Relaxed structures from a DFT study of W substituting for Si at the (110) twin boundary in MnP-type NiSi

They can include metastable forms and reference structures, such as a clean host or a free molecule. Learned potentials proposed many of the starting structures, and made any amorphous part.

A periodic cell (Ni48Si47W), relaxed in r2SCAN:
96
Lattice="10.2221 0 0 0 10.034 0 0 0 11.1379" pbc="T T T"
Si 0.931 4.222 0.409
Si 6.024 4.183 0.445
Si 0.933 7.499 0.408
Si 6.024 7.529 0.445
Si 6.054 0.841 0.458
W 0.784 0.83 0.745
Ni 7.617 2.55 1.046
Ni 2.569 2.612 1.007
Ni 2.537 5.859 1.035
Ni 7.6 5.855 1.032
Ni 2.579 9.105 1.004
Ni 7.613 9.164 1.047
Ni 5.078 2.51 1.713
Ni 5.08 5.856 1.726
Ni 10.191 5.861 1.715
Ni 5.08 9.206 1.711
Ni 10.103 2.766 1.799
Ni 10.093 8.94 1.803
Si 3.399 0.842 2.209
Si 8.587 0.839 2.266
Si 3.501 4.206 2.324
Si 3.503 7.51 2.324
Si 8.508 4.26 2.37
Si 8.501 7.45 2.373
Si 1.633 2.541 3.187
Si 6.754 2.493 3.231
Si 1.668 5.859 3.246
Si 1.632 9.175 3.181
Si 6.753 9.222 3.232
Si 6.724 5.856 3.281
Ni 0.081 0.84 3.74
Ni 5.106 0.84 3.788
Ni 5.157 4.169 3.845
Ni 5.157 7.545 3.845
Ni 0.03 4.256 3.866
Ni 0.029 7.458 3.867
Ni 2.585 0.84 4.456
Ni 7.733 0.84 4.488
Ni 2.604 4.168 4.506
Ni 7.692 4.17 4.535
Ni 2.604 7.55 4.505
Ni 7.691 7.544 4.536
Si 4.192 2.494 5.098
Si 9.333 2.513 5.069
Si 4.199 5.857 5.092
Si 9.287 5.857 5.147
Si 4.193 9.222 5.098
Si 9.333 9.201 5.069
Si 0.919 0.84 5.983
Si 6.03 0.84 5.983
Si 0.924 4.192 6.032
Si 6.022 4.17 6.046
Si 0.924 7.523 6.031
Si 6.02 7.544 6.047
Ni 2.517 2.497 6.62
Ni 7.647 2.489 6.601
Ni 2.529 5.857 6.605
Ni 7.609 5.858 6.625
Ni 2.517 9.219 6.619
Ni 7.647 9.224 6.601
Ni 5.08 2.489 7.289
Ni 10.2 2.501 7.283
Ni 5.08 5.857 7.294
Ni 10.181 5.858 7.301
Ni 5.081 9.226 7.29
Ni 10.2 9.213 7.284
Si 3.463 0.841 7.906
Si 8.611 0.84 7.903
Si 3.485 4.175 7.866
Si 8.584 4.176 7.866
Si 3.486 7.54 7.864
Si 8.584 7.54 7.867
Si 1.638 2.511 8.84
Si 6.771 2.487 8.798
Si 1.666 5.858 8.777
Si 6.771 5.856 8.815
Si 1.639 9.204 8.839
Si 6.771 9.227 8.799
Ni 5.152 0.842 9.395
Ni 0.045 4.227 9.372
Ni 5.173 4.18 9.38
Ni 0.046 7.489 9.372
Ni 5.173 7.533 9.379
Ni 0.076 0.84 9.451
Ni 2.595 0.841 10.142
Ni 7.739 0.841 10.091
Ni 2.62 4.209 10.052
Ni 7.717 4.159 10.067
Ni 2.621 7.508 10.052
Ni 7.716 7.553 10.067
Si 4.232 2.519 10.65
Si 4.238 9.197 10.647
Si 9.351 2.55 10.684
Si 4.236 5.857 10.657
Si 9.279 5.858 10.657
Si 9.346 9.164 10.683

A periodic cell (Ni72Si71W), relaxed in r2SCAN with the first 24 atoms held:
144
Lattice="5.5689 6.1081 0 -5.5689 6.1081 0 0 0 25.0817" pbc="T T T"
Ni -0.311 5.533 0.007
Ni -0.311 11.641 0.007
Si -0.963 3.313 0.412
Si -0.963 9.421 0.412
Si -1.763 7.01 0.972
Si 3.806 7.011 0.972
Ni 0.387 1.621 1.335
Ni -2.457 4.832 1.305
Ni 3.112 4.832 1.305
Ni 0.387 7.729 1.335
Si -4.619 5.471 1.932
Si 0.95 5.47 1.932
Si -1.834 2.417 23.15
Si -1.834 8.524 23.15
Ni -2.398 4.675 23.747
Ni 3.171 4.675 23.747
Ni 0.327 1.778 23.777
Ni 0.327 7.886 23.777
Si 1.022 3.957 24.109
Si 1.022 10.065 24.109
Si -3.747 6.367 24.67
Si 1.822 6.367 24.67
Ni -3.096 8.587 25.075
Ni 2.473 8.587 25.075
Si 1.889 3.084 2.234
Si 1.893 9.191 2.238
Ni -0.347 3.764 2.731
Ni -0.343 9.868 2.729
Ni -3.111 6.902 2.858
Ni 2.457 6.903 2.86
Si -0.903 1.538 3.271
Si -0.903 7.641 3.268
Si -1.85 5.17 3.633
Si 3.724 5.17 3.623
Ni -2.436 2.945 4.198
Ni -5.217 5.929 4.153
Ni 0.346 5.922 4.162
Ni -2.437 9.053 4.187
Si 0.947 3.667 4.646
Si 0.95 9.782 4.646
Si -3.706 7.347 5.083
Si 1.858 7.347 5.078
Ni -0.334 1.972 5.529
Ni -0.334 8.081 5.518
Ni -3.114 5.089 5.578
Ni 2.453 5.091 5.563
Si -0.918 5.812 6.076
Si 4.654 5.796 6.051
Si -1.855 9.48 6.447
Si -1.858 3.373 6.472
Ni 0.341 4.094 6.949
Ni 0.353 10.191 6.946
Ni -2.432 7.215 6.993
Ni 3.143 7.21 6.975
Si 0.953 1.846 7.431
Si 0.943 7.942 7.427
Si -3.707 5.503 7.871
Si 1.844 5.517 7.854
Ni 5.259 6.242 8.299
Ni -0.331 6.252 8.338
Ni 2.452 3.27 8.362
Ni 2.452 9.35 8.402
Si -0.916 4.047 8.909
Si -0.944 10.134 8.856
Si -1.879 7.657 9.248
Si 3.782 7.667 9.193
Ni 0.305 8.425 9.63
Ni 0.39 2.33 9.655
Ni 3.162 5.462 9.73
Ni -2.445 5.441 9.794
Si -4.717 6.13 10.306
Si 0.946 6.098 10.291
Si 1.943 3.761 10.645
Si 1.771 9.908 10.605
Ni 2.394 7.718 10.979
Ni -0.289 4.322 11.232
Ni -3.133 7.537 11.189
Ni -0.414 10.465 11.212
Si -0.985 2.14 11.513
Si -0.963 8.236 11.55
Si -1.781 5.84 12.121
W 3.5 5.975 12.3
Ni -2.489 3.623 12.504
Ni 0.433 6.676 12.506
Ni 0.345 0.569 12.552
Ni 3.111 3.496 12.598
Si 0.963 2.74 12.963
Si 0.971 8.913 12.993
Si -3.784 5.199 13.528
Si 1.672 5.079 13.584
Ni -3.062 7.355 13.843
Ni -0.391 10.565 13.842
Ni -0.431 4.454 13.878
Ni 2.374 7.479 14.049
Si -0.888 6.714 14.461
Si 4.6 6.763 14.454
Si -1.909 3.062 14.821
Si -1.862 9.093 14.824
Ni 0.318 2.331 15.29
Ni 3.102 5.292 15.349
Ni 0.338 8.459 15.326
Ni -2.446 5.338 15.423
Si 0.897 10.695 15.814
Si 0.862 4.561 15.853
Si -3.722 7.055 16.183
Si 1.831 7.01 16.264
Ni 2.427 3.166 16.746
Ni -0.358 6.304 16.736
Ni 5.209 6.302 16.687
Ni 2.424 9.273 16.756
Si -0.948 2.446 17.224
Si -0.958 8.559 17.232
Si -1.873 4.878 17.646
Si 3.691 4.895 17.611
Ni 0.329 4.152 18.106
Ni -2.464 7.14 18.14
Ni 0.328 10.261 18.079
Ni 3.117 7.148 18.171
Si -4.666 6.423 18.613
Si 0.915 6.424 18.64
Si 1.848 2.75 19.019
Si 1.841 8.867 19.025
Ni -0.346 2.038 19.522
Ni -0.349 8.142 19.518
Ni -3.143 5.022 19.553
Ni 2.439 5.019 19.551
Si -0.947 4.296 20.003
Si -0.936 10.402 19.991
Si -1.856 6.719 20.438
Si 3.722 6.716 20.447
Ni -2.449 2.87 20.925
Ni -5.232 6 20.885
Ni 0.336 5.997 20.892
Ni -2.444 8.977 20.92
Si 0.932 2.117 21.456
Si 0.926 8.224 21.457
Si -3.697 4.593 21.813
Si 1.878 4.591 21.812
Ni -0.333 3.849 22.22
Ni -0.334 9.958 22.221
Ni -3.136 6.818 22.356
Ni 2.432 6.818 22.356
Si -0.899 6.137 22.849
Si 4.672 6.137 22.846

A periodic cell (Ni72Si71W), relaxed in r2SCAN with the first 24 atoms held:
144
Lattice="5.5689 6.1081 0 -5.5689 6.1081 0 0 0 25.0817" pbc="T T T"
Ni -0.311 5.533 0.007
Ni -0.311 11.641 0.007
Si -0.963 3.313 0.412
Si -0.963 9.421 0.412
Si -1.763 7.01 0.972
Si 3.806 7.011 0.972
Ni 0.387 1.621 1.335
Ni -2.457 4.832 1.305
Ni 3.112 4.832 1.305
Ni 0.387 7.729 1.335
Si -4.619 5.471 1.932
Si 0.95 5.47 1.932
Si -1.834 2.417 23.15
Si -1.834 8.524 23.15
Ni -2.398 4.675 23.747
Ni 3.171 4.675 23.747
Ni 0.327 1.778 23.777
Ni 0.327 7.886 23.777
Si 1.022 3.957 24.109
Si 1.022 10.065 24.109
Si -3.747 6.367 24.67
Si 1.822 6.367 24.67
Ni -3.096 8.587 25.075
Ni 2.473 8.587 25.075
Si 1.885 3.086 2.236
Si 1.885 9.195 2.236
Ni -0.353 3.765 2.729
Ni -0.346 9.868 2.742
Ni -3.117 6.901 2.863
Ni 2.458 6.903 2.85
Si -0.902 1.538 3.273
Si -0.915 7.636 3.257
Si -1.866 5.165 3.647
Si 3.718 5.17 3.64
Ni -2.444 2.946 4.189
Ni -5.226 5.924 4.167
Ni 0.336 5.913 4.151
Ni -2.448 9.052 4.187
Si 0.936 3.664 4.651
Si 0.936 9.788 4.669
Si -3.717 7.345 5.089
Si 1.869 7.33 5.053
Ni -0.344 1.961 5.532
Ni -0.36 8.086 5.482
Ni -3.138 5.082 5.609
Ni 2.449 5.075 5.578
Si -0.941 5.81 6.057
Si 4.662 5.777 6.086
Si -1.853 3.368 6.456
Si -1.865 9.475 6.468
Ni 0.324 4.094 6.945
Ni -2.458 7.217 6.999
Ni 3.147 7.194 6.981
Ni 0.311 10.172 7.034
Si 0.99 7.905 7.289
Si 0.913 1.839 7.449
Si -3.74 5.527 7.928
Si 1.832 5.513 7.88
Ni -0.351 6.219 8.291
Ni 2.444 9.406 8.334
Ni 2.414 3.278 8.361
Ni 5.198 6.257 8.364
Si -0.972 4.052 8.903
Si -0.985 10.149 8.992
Si -1.898 7.639 9.228
Si 3.66 7.71 9.261
Ni 0.382 8.366 9.349
Ni 0.319 2.336 9.656
Ni 3.066 5.508 9.804
Ni -2.503 5.403 9.893
Si -4.677 6.219 10.309
Si 0.83 6.165 10.308
Si 1.828 3.762 10.608
Si 1.575 9.849 10.643
Ni -0.33 4.392 11.235
Ni -3.136 7.637 11.18
Ni 2.294 7.673 11.214
Ni -0.498 10.827 11.24
W -0.711 8.421 11.437
Si -1.051 2.254 11.542
Si -1.781 5.989 12.143
Si 3.619 6.056 12.22
Ni 3.106 3.709 12.508
Ni -2.482 3.773 12.463
Ni 0.282 0.687 12.574
Ni 0.364 6.588 12.655
Si 0.98 2.856 12.93
Si 1.065 8.919 13.064
Si -3.825 5.28 13.488
Si 1.778 5.164 13.608
Ni -3.063 7.434 13.816
Ni -0.384 4.494 13.915
Ni 2.472 7.372 13.925
Ni -0.367 10.593 13.879
Si -0.925 6.781 14.497
Si 4.627 6.75 14.51
Si -1.897 3.057 14.767
Si -1.877 9.17 14.778
Ni 0.354 2.362 15.267
Ni 0.371 8.471 15.325
Ni -2.449 5.35 15.391
Ni 3.129 5.315 15.458
Si 0.92 10.714 15.809
Si 0.898 4.574 15.865
Si -3.703 7.074 16.173
Si 1.86 7.051 16.227
Ni -0.341 6.312 16.73
Ni 5.237 6.319 16.728
Ni 2.452 9.301 16.748
Ni 2.452 3.176 16.76
Si -0.934 2.465 17.199
Si -0.936 8.568 17.214
Si -1.854 4.892 17.637
Si 3.726 4.889 17.661
Ni 0.347 4.159 18.103
Ni -2.443 7.148 18.134
Ni 0.353 10.27 18.078
Ni 3.134 7.152 18.15
Si -4.636 6.433 18.627
Si 0.933 6.428 18.638
Si 1.864 2.757 19.02
Si 1.864 8.869 19.013
Ni -0.332 2.037 19.506
Ni -0.331 8.148 19.511
Ni -3.122 5.03 19.551
Ni 2.45 5.026 19.566
Si -0.928 4.297 20
Si -0.918 10.403 19.997
Si -1.838 6.727 20.435
Si 3.735 6.726 20.442
Ni -2.437 2.874 20.921
Ni -5.22 6.004 20.891
Ni 0.347 6.001 20.894
Ni -2.434 8.981 20.923
Si 0.936 2.119 21.451
Si 0.938 8.227 21.452
Si -3.688 4.592 21.81
Si 1.88 4.589 21.815
Ni -0.329 3.849 22.222
Ni -0.327 9.958 22.221
Ni -3.13 6.818 22.351
Ni 2.438 6.817 22.353
Si -0.896 6.138 22.847
Si 4.673 6.138 22.847

A periodic cell (Ni72Si71W), relaxed in r2SCAN with the first 24 atoms held:
144
Lattice="5.5689 6.1081 0 -5.5689 6.1081 0 0 0 25.0817" pbc="T T T"
Ni -0.311 5.533 0.007
Ni -0.311 11.641 0.007
Si -0.963 3.313 0.412
Si -0.963 9.421 0.412
Si -1.763 7.01 0.972
Si 3.806 7.011 0.972
Ni 0.387 1.621 1.335
Ni -2.457 4.832 1.305
Ni 3.112 4.832 1.305
Ni 0.387 7.729 1.335
Si -4.619 5.471 1.932
Si 0.95 5.47 1.932
Si -1.834 2.417 23.15
Si -1.834 8.524 23.15
Ni -2.398 4.675 23.747
Ni 3.171 4.675 23.747
Ni 0.327 1.778 23.777
Ni 0.327 7.886 23.777
Si 1.022 3.957 24.109
Si 1.022 10.065 24.109
Si -3.747 6.367 24.67
Si 1.822 6.367 24.67
Ni -3.096 8.587 25.075
Ni 2.473 8.587 25.075
Si 1.898 3.078 2.238
Si 1.891 9.188 2.235
Ni -0.338 3.755 2.718
Ni -0.344 9.867 2.733
Ni -3.11 6.898 2.853
Ni 2.464 6.893 2.864
Si -0.895 1.526 3.277
Si -0.898 7.632 3.265
Si -1.843 5.16 3.618
Si 3.721 5.163 3.643
Ni -2.431 2.934 4.186
Ni -5.223 5.91 4.166
Ni 0.361 5.911 4.152
Ni -2.428 9.042 4.2
Si 0.953 3.655 4.635
Si 0.961 9.768 4.64
Si -3.717 7.332 5.064
Si 1.866 7.334 5.089
Ni -0.325 1.95 5.537
Ni -3.105 5.072 5.549
Ni -0.314 8.077 5.509
Ni 2.463 5.075 5.592
Si -0.918 5.799 6.045
Si 4.667 5.818 6.103
Si -1.857 3.353 6.439
Si -1.801 9.489 6.454
Ni 0.333 4.083 6.891
Ni -2.4 7.237 6.897
Ni 0.392 10.219 6.95
Ni 3.116 7.198 7.008
Si 0.987 1.797 7.459
Si 0.865 7.927 7.478
Si -3.587 5.508 7.881
Si 1.789 5.543 7.874
Ni 2.414 3.359 8.277
Ni -0.418 6.185 8.338
Ni 5.31 6.156 8.382
Ni 2.483 9.261 8.355
Si -0.808 3.841 8.852
Si -0.941 10.025 8.877
Si 3.749 7.562 9.274
W -2.303 7.532 9.486
Ni 0.458 2.144 9.702
Ni -2.346 5.112 9.746
Ni 0.239 8.287 9.696
Ni 3.138 5.384 9.78
Si 0.874 6.042 10.295
Si -4.482 6.073 10.377
Si 1.902 3.66 10.634
Si 1.798 9.705 10.578
Ni -0.265 4.258 11.237
Ni 2.375 7.519 11.203
Ni -0.312 10.438 11.208
Si -1.038 2.126 11.578
Si -1.107 8.27 11.611
Ni -3.343 7.669 11.696
Si -1.783 5.858 11.877
Si 3.735 5.844 12.079
Ni -2.454 3.687 12.502
Ni 0.22 0.562 12.618
Ni 3.109 3.728 12.629
Ni 0.277 6.747 12.582
Si 0.943 9 12.925
Si 0.893 2.879 13.075
Si 1.763 5.318 13.541
Si -3.704 5.373 13.468
Ni -0.396 4.593 13.914
Ni 2.42 7.502 13.887
Ni -0.337 10.689 13.911
Ni -3.201 7.579 14.141
Si -1.002 6.848 14.474
Si 4.592 6.855 14.514
Si -1.917 3.138 14.794
Si -1.842 9.267 14.837
Ni 0.338 8.555 15.279
Ni 0.29 2.463 15.373
Ni -2.474 5.412 15.432
Ni 3.099 5.421 15.442
Si 0.891 4.684 15.843
Si 0.9 10.781 15.832
Si 1.817 7.144 16.201
Si -3.782 7.113 16.29
Ni -0.369 6.383 16.737
Ni 5.193 6.368 16.749
Ni 2.426 3.244 16.753
Ni 2.408 9.365 16.759
Si -0.996 2.517 17.243
Si -0.946 8.623 17.219
Si 3.701 4.931 17.657
Si -1.874 4.951 17.651
Ni 0.323 4.195 18.091
Ni 3.095 7.187 18.147
Ni 0.327 10.317 18.112
Ni -2.455 7.203 18.169
Si 0.91 6.462 18.633
Si -4.656 6.469 18.651
Si 1.835 2.797 19.025
Si 1.838 8.905 19.022
Ni -0.357 2.07 19.526
Ni -0.351 8.175 19.518
Ni -3.14 5.058 19.569
Ni 2.425 5.054 19.558
Si -0.947 4.324 20
Si -0.95 10.429 20.01
Si 3.713 6.746 20.443
Si -1.846 6.746 20.452
Ni -2.451 2.893 20.925
Ni -5.237 6.018 20.898
Ni 0.336 6.019 20.892
Ni -2.451 8.999 20.925
Si 0.929 2.132 21.46
Si 0.927 8.242 21.454
Si -3.703 4.604 21.819
Si 1.867 4.606 21.816
Ni -0.338 3.861 22.221
Ni -0.34 9.968 22.227
Ni -3.142 6.827 22.36
Ni 2.426 6.829 22.356
Si -0.902 6.144 22.849
Si 4.662 6.144 22.851

A periodic cell (Ni72Si71W), relaxed in r2SCAN with the first 24 atoms held:
144
Lattice="5.5689 6.1081 0 -5.5689 6.1081 0 0 0 25.0817" pbc="T T T"
Ni -0.311 5.533 0.007
Ni -0.311 11.641 0.007
Si -0.963 3.313 0.412
Si -0.963 9.421 0.412
Si -1.763 7.01 0.972
Si 3.806 7.011 0.972
Ni 0.387 1.621 1.335
Ni -2.457 4.832 1.305
Ni 3.112 4.832 1.305
Ni 0.387 7.729 1.335
Si -4.619 5.471 1.932
Si 0.95 5.47 1.932
Si -1.834 2.417 23.15
Si -1.834 8.524 23.15
Ni -2.398 4.675 23.747
Ni 3.171 4.675 23.747
Ni 0.327 1.778 23.777
Ni 0.327 7.886 23.777
Si 1.022 3.957 24.109
Si 1.022 10.065 24.109
Si -3.747 6.367 24.67
Si 1.822 6.367 24.67
Ni -3.096 8.587 25.075
Ni 2.473 8.587 25.075
Si 1.884 3.085 2.233
Si 1.884 9.192 2.24
Ni -0.355 3.765 2.727
Ni -0.353 9.871 2.733
Ni -3.117 6.902 2.854
Ni 2.448 6.903 2.867
Si -0.919 1.54 3.268
Si -0.906 7.643 3.274
Si -1.861 5.168 3.633
Si 3.705 5.168 3.632
Ni -2.457 2.943 4.199
Ni -5.241 5.924 4.153
Ni 0.335 5.924 4.17
Ni -2.448 9.05 4.188
Si 0.932 3.659 4.635
Si 0.925 9.773 4.657
Si -3.727 7.342 5.073
Si 1.845 7.348 5.11
Ni -0.365 1.964 5.519
Ni -0.35 8.073 5.543
Ni -3.142 5.087 5.572
Ni 2.425 5.089 5.575
Si -0.955 5.812 6.07
Si 4.621 5.807 6.062
Si -1.87 9.476 6.439
Si -1.88 3.362 6.458
Ni 0.301 4.094 6.917
Ni -2.468 7.207 6.978
Ni 3.097 7.194 7.035
Ni 0.307 10.196 6.957
Si 0.908 1.833 7.419
Si 0.888 7.975 7.5
Si -3.744 5.512 7.856
Si 1.758 5.518 7.855
Ni 2.394 3.269 8.284
Ni 5.234 6.238 8.297
Ni -0.415 6.278 8.347
Ni 2.438 9.384 8.375
Si -0.85 4.027 8.947
Si -1.012 10.09 8.912
Si 3.763 7.749 9.238
Si -2.036 7.668 9.312
Ni 3.155 5.609 9.636
Ni 0.409 2.256 9.675
Ni -2.489 5.35 9.764
Ni 0.225 8.319 9.763
Si -4.781 5.995 10.284
Si 0.928 6.035 10.257
Si 1.768 9.778 10.613
W 2.263 3.681 10.806
Ni -3.256 7.307 11.225
Ni 2.387 7.58 11.173
Ni -0.467 10.375 11.206
Ni -0.19 4.297 11.278
Si -1.014 2.145 11.553
Si -1.242 8.274 11.696
Si -1.796 5.751 12.035
Si 3.71 5.894 12.088
Ni -2.472 3.62 12.534
Ni 0.265 6.75 12.487
Ni 0.278 0.56 12.573
Si 0.992 2.797 12.887
Si 0.936 8.96 12.933
Ni 3.237 3.804 12.977
Si -3.73 5.278 13.527
Si 1.671 5.284 13.472
Ni 2.43 7.426 13.821
Ni -0.408 4.513 13.892
Ni -3.048 7.464 13.856
Ni -0.248 10.637 13.993
Si -0.889 6.768 14.476
Si 4.605 6.768 14.455
Si -1.895 3.037 14.779
Si -1.769 9.111 14.951
Ni 0.352 2.362 15.247
Ni 3.111 5.276 15.303
Ni 0.414 8.472 15.33
Ni -2.396 5.352 15.426
Si 0.908 4.569 15.818
Si 1.004 10.714 15.864
Si 1.905 7.023 16.176
Si -3.688 7.083 16.16
Ni -0.31 6.298 16.722
Ni 5.244 6.298 16.68
Ni 2.451 3.185 16.791
Ni 2.483 9.27 16.762
Si -0.907 2.445 17.19
Si -0.902 8.552 17.247
Si -1.828 4.88 17.648
Si 3.73 4.904 17.6
Ni 0.36 4.15 18.095
Ni -2.435 7.134 18.131
Ni 3.151 7.144 18.14
Ni 0.369 10.264 18.099
Si -4.635 6.422 18.607
Si 0.957 6.425 18.615
Si 1.868 2.737 19.027
Si 1.882 8.859 19.019
Ni -0.325 2.032 19.503
Ni 2.465 5.012 19.533
Ni -0.319 8.136 19.511
Ni -3.113 5.025 19.555
Si -0.917 4.29 19.999
Si -0.916 10.395 19.995
Si -1.831 6.721 20.435
Si 3.736 6.718 20.433
Ni -2.427 2.871 20.924
Ni -5.217 5.997 20.88
Ni 0.358 5.997 20.88
Ni -2.428 8.979 20.923
Si 0.939 2.115 21.45
Si 0.943 8.223 21.454
Si -3.686 4.588 21.811
Si 1.887 4.589 21.805
Ni -0.323 3.847 22.222
Ni -0.324 9.955 22.223
Ni -3.127 6.814 22.348
Ni 2.444 6.813 22.349
Si -0.89 6.135 22.842
Si 4.677 6.136 22.841

A periodic cell (Ni72Si71W), relaxed in r2SCAN with the first 24 atoms held:
144
Lattice="5.5689 6.1081 0 -5.5689 6.1081 0 0 0 25.0817" pbc="T T T"
Ni -0.311 5.533 0.007
Ni -0.311 11.641 0.007
Si -0.963 3.313 0.412
Si -0.963 9.421 0.412
Si -1.763 7.01 0.972
Si 3.806 7.011 0.972
Ni 0.387 1.621 1.335
Ni -2.457 4.832 1.305
Ni 3.112 4.832 1.305
Ni 0.387 7.729 1.335
Si -4.619 5.471 1.932
Si 0.95 5.47 1.932
Si -1.834 2.417 23.15
Si -1.834 8.524 23.15
Ni -2.398 4.675 23.747
Ni 3.171 4.675 23.747
Ni 0.327 1.778 23.777
Ni 0.327 7.886 23.777
Si 1.022 3.957 24.109
Si 1.022 10.065 24.109
Si -3.747 6.367 24.67
Si 1.822 6.367 24.67
Ni -3.096 8.587 25.075
Ni 2.473 8.587 25.075
Si 1.886 3.089 2.244
Si 1.876 9.198 2.24
Ni -0.356 3.771 2.723
Ni -0.356 9.882 2.739
Ni -3.125 6.92 2.848
Ni 2.448 6.913 2.851
Si -0.918 1.548 3.264
Si -0.917 7.669 3.276
Si -1.873 5.18 3.611
Si 3.709 5.184 3.634
Ni 0.342 5.951 4.125
Ni -2.455 2.96 4.192
Ni -5.242 5.934 4.156
Ni -2.444 9.068 4.217
Si 0.941 3.695 4.635
Si 0.916 9.784 4.664
Si -3.755 7.37 5.066
Si 1.846 7.366 5.071
Ni -0.357 1.992 5.509
Ni -3.158 5.103 5.565
Ni 2.444 5.123 5.578
Ni -0.349 8.093 5.57
Si -0.997 5.813 5.947
Si 4.649 5.833 6.081
Si -1.837 3.42 6.453
Si -1.872 9.526 6.494
Ni 0.341 4.137 6.891
Ni -2.494 7.272 6.932
Ni 3.148 7.266 6.964
Ni 0.333 10.239 7.002
Si 1.002 8.019 7.431
Si 0.906 1.903 7.452
Si -3.716 5.586 7.888
Si 1.804 5.586 7.867
Ni -0.413 6.352 8.05
Ni 5.215 6.288 8.348
Ni 2.425 3.303 8.411
Ni 2.503 9.458 8.365
Si -0.847 4.046 8.89
Si -0.996 10.244 8.937
Si -1.821 7.695 9.215
Si 3.655 7.687 9.263
Ni 0.385 8.589 9.564
Ni 0.321 2.258 9.715
Ni -2.345 5.495 9.801
Ni 2.979 5.493 9.811
Si -4.623 6.12 10.301
W 0.435 6.104 10.258
Si 1.906 9.87 10.625
Si 1.814 3.751 10.663
Ni -3.085 7.567 11.197
Ni 2.314 7.557 11.194
Ni -0.269 10.466 11.272
Ni -0.316 4.092 11.407
Si -0.849 8.215 11.483
Si -1.087 2.027 11.612
Si -1.685 5.82 12.112
Si 3.699 5.802 12.087
Ni 0.305 0.512 12.541
Ni 3.154 3.568 12.542
Ni -2.478 3.595 12.584
Ni 0.397 6.744 12.749
Si 0.977 2.752 12.942
Si 0.987 8.947 12.984
Si -3.782 5.198 13.513
Si 1.838 5.17 13.559
Ni -0.341 4.492 13.909
Ni -3.101 7.364 13.851
Ni 2.522 7.389 13.886
Ni -0.377 10.605 13.924
Si -0.983 6.719 14.527
Si 4.657 6.748 14.483
Si -1.848 3.027 14.811
Si -1.895 9.137 14.797
Ni 0.351 8.413 15.236
Ni 0.375 2.349 15.304
Ni -2.456 5.299 15.431
Ni 3.147 5.328 15.45
Si 0.936 4.577 15.845
Si 0.91 10.652 15.834
Si -3.697 7.045 16.198
Si 1.861 7.045 16.196
Ni -0.335 6.289 16.743
Ni 5.25 6.288 16.72
Ni 2.46 3.162 16.77
Ni 2.454 9.264 16.753
Si -0.922 2.432 17.21
Si -0.919 8.544 17.188
Si -1.847 4.864 17.653
Si 3.74 4.865 17.654
Ni 0.352 4.136 18.092
Ni -2.433 7.128 18.144
Ni 3.137 7.123 18.136
Ni 0.359 10.247 18.093
Si -4.629 6.409 18.629
Si 0.942 6.408 18.634
Si 1.868 2.736 19.022
Si 1.873 8.845 19.015
Ni -0.327 2.02 19.509
Ni -0.325 8.126 19.499
Ni -3.115 5.01 19.562
Ni 2.457 5.008 19.556
Si -0.916 4.279 20.002
Si -0.913 10.386 20.001
Si -1.831 6.711 20.439
Si 3.734 6.711 20.437
Ni -2.434 2.861 20.923
Ni -5.218 5.991 20.892
Ni 0.352 5.992 20.892
Ni -2.43 8.969 20.92
Si 0.935 8.218 21.449
Si 0.939 2.11 21.452
Si -3.685 4.581 21.814
Si 1.887 4.583 21.811
Ni -0.324 3.842 22.224
Ni -0.325 9.951 22.224
Ni -3.127 6.811 22.352
Ni 2.442 6.812 22.351
Si -0.893 6.136 22.846
Si 4.677 6.135 22.848
